Relaxed structures: Fm-3m Pb(111) on I41/amd Mg2NF(001)

5 cells of Pb(111) on 3 of Mg2NF(001), with [1-21] along [110]; the film is strained by +0.5% and −3.3% in the plane and +1.9% along its normal. The learned potential PET-MAD placed the film on the substrate, for up to three pairs of terminations. DFT then relaxed up to 6 Å on each side of the interface, with the rest of the substrate held and the rest of the film rigid, and the same atoms of each slab alone.

The interface (F24Mg48N24Pb25), relaxed in r2SCAN+rVV10:
121
Lattice="4.1561 4.1561 0 -8.3123 4.1561 0 0 0 46.08" pbc="T T F"
Mg -2.082 2.078 6.798
Mg 2.074 2.078 6.798
Mg -2.082 6.234 6.798
F -0.002 2.078 6.859
F -4.158 6.234 6.859
F -0.002 6.234 6.859
N -6.238 4.156 7.128
N -2.082 4.156 7.128
N 2.074 4.156 7.128
Mg -4.159 4.154 7.386
Mg -0.003 4.154 7.386
Mg 4.153 4.154 7.386
Mg -6.236 4.155 9.225
Mg -2.08 4.155 9.225
Mg 2.076 4.155 9.225
N -4.158 4.156 9.601
N -0.001 4.156 9.601
N 4.155 4.156 9.601
F -2.079 2.076 9.658
F 2.077 2.076 9.658
F -2.079 6.233 9.658
Mg -0.002 2.077 9.99
Mg -4.158 6.233 9.99
Mg -0.002 6.233 9.99
Mg 0 0 11.732
Mg -4.156 4.156 11.732
Mg 0 4.156 11.732
N -4.156 2.078 12.101
N 0 2.078 12.101
F -6.234 4.156 12.101
F -2.078 4.156 12.101
F 2.078 4.156 12.101
N -4.156 6.234 12.101
Mg -2.078 2.078 12.47
Mg 2.078 2.078 12.47
Mg -2.078 6.234 12.47
Mg -4.156 2.078 14.229
Mg 0 2.078 14.229
Mg -4.156 6.234 14.229
F 0 0 14.597
N -2.078 2.078 14.597
N 2.078 2.078 14.597
F -4.156 4.156 14.597
F 0 4.156 14.597
N -2.078 6.234 14.597
Mg -6.234 4.156 14.966
Mg -2.078 4.156 14.966
Mg 2.078 4.156 14.966
Mg -2.078 2.078 16.725
Mg 2.078 2.078 16.725
Mg -2.078 6.234 16.725
F -4.156 2.078 17.094
F 0 2.078 17.094
N -6.234 4.156 17.094
N -2.078 4.156 17.094
N 2.078 4.156 17.094
F -4.156 6.234 17.094
Mg 0 0 17.463
Mg -4.156 4.156 17.463
Mg 0 4.156 17.463
Mg -6.234 4.156 19.222
Mg -2.078 4.156 19.222
Mg 2.078 4.156 19.222
N 0 0 19.591
F -2.078 2.078 19.591
F 2.078 2.078 19.591
N -4.156 4.156 19.591
N 0 4.156 19.591
F -2.078 6.234 19.591
Mg -4.156 2.078 19.959
Mg 0 2.078 19.959
Mg -4.156 6.234 19.959
Mg 0 0.001 21.716
Mg -0.004 4.146 21.756
Mg -4.152 4.167 21.757
F 2.068 4.145 22.03
F -6.224 4.169 22.032
N -4.156 2.078 22.085
N -0.022 2.067 22.084
N -4.134 6.247 22.083
Mg -2.079 2.019 22.439
Mg 2.078 2.08 22.436
F -2.078 4.157 22.365
Mg -2.076 6.295 22.437
Mg -4.155 2.079 24.235
Mg 0.015 2.056 24.258
Mg -4.172 6.261 24.255
F -4.127 4.164 24.373
F -0.03 4.152 24.382
F 0 0.002 24.537
N 2.078 2.081 24.527
N -2.089 2.044 24.611
Mg -2.08 4.159 24.647
N -2.067 6.274 24.609
Mg 2.079 4.095 25.02
Mg -6.235 4.221 25.011
Pb -2.407 2.379 27.223
Pb -1.733 5.972 27.215
Pb 0.017 0.039 27.93
Pb 0.769 3.385 27.901
Pb -4.899 4.992 27.864
Pb -4.252 3.136 30.538
Pb -6.724 5.655 30.504
Pb -3.347 6.46 30.525
Pb -1.02 3.999 30.593
Pb 2.334 4.845 30.561
Pb -0.228 2.16 33.401
Pb -6.046 3.823 33.401
Pb -2.721 4.654 33.401
Pb 0.603 5.485 33.401
Pb -5.215 7.147 33.401
Pb -2.141 2.745 36.37
Pb 1.184 3.576 36.37
Pb -7.959 4.408 36.37
Pb -4.635 5.239 36.37
Pb -1.31 6.07 36.37
Pb -1.56 0.827 39.181
Pb -4.053 3.321 39.181
Pb -0.729 4.152 39.181
Pb -6.547 5.815 39.181
Pb -3.222 6.646 39.181

The strained slab of Fm-3m Pb(111) alone (Pb25), relaxed in r2SCAN+rVV10:
25
Lattice="4.1561 4.1561 0 -8.3123 4.1561 0 0 0 25.6" pbc="T T F"
Pb 0.078 0.14 7.09
Pb -2.414 2.634 7.088
Pb 0.91 3.466 7.089
Pb -4.909 5.129 7.09
Pb -1.583 5.96 7.088
Pb -4.293 3.172 9.845
Pb -0.968 4.003 9.845
Pb 2.357 4.834 9.844
Pb -6.786 5.665 9.845
Pb -3.461 6.496 9.844
Pb -0.32 2.139 12.791
Pb -6.139 3.802 12.791
Pb -2.814 4.633 12.791
Pb 0.511 5.464 12.791
Pb -5.308 7.127 12.791
Pb -2.233 2.724 15.76
Pb 1.092 3.555 15.76
Pb -8.052 4.387 15.76
Pb -4.727 5.218 15.76
Pb -1.402 6.049 15.76
Pb -4.146 3.3 18.571
Pb -0.821 4.131 18.571
Pb 2.504 4.963 18.571
Pb -6.639 5.794 18.571
Pb -3.315 6.625 18.571
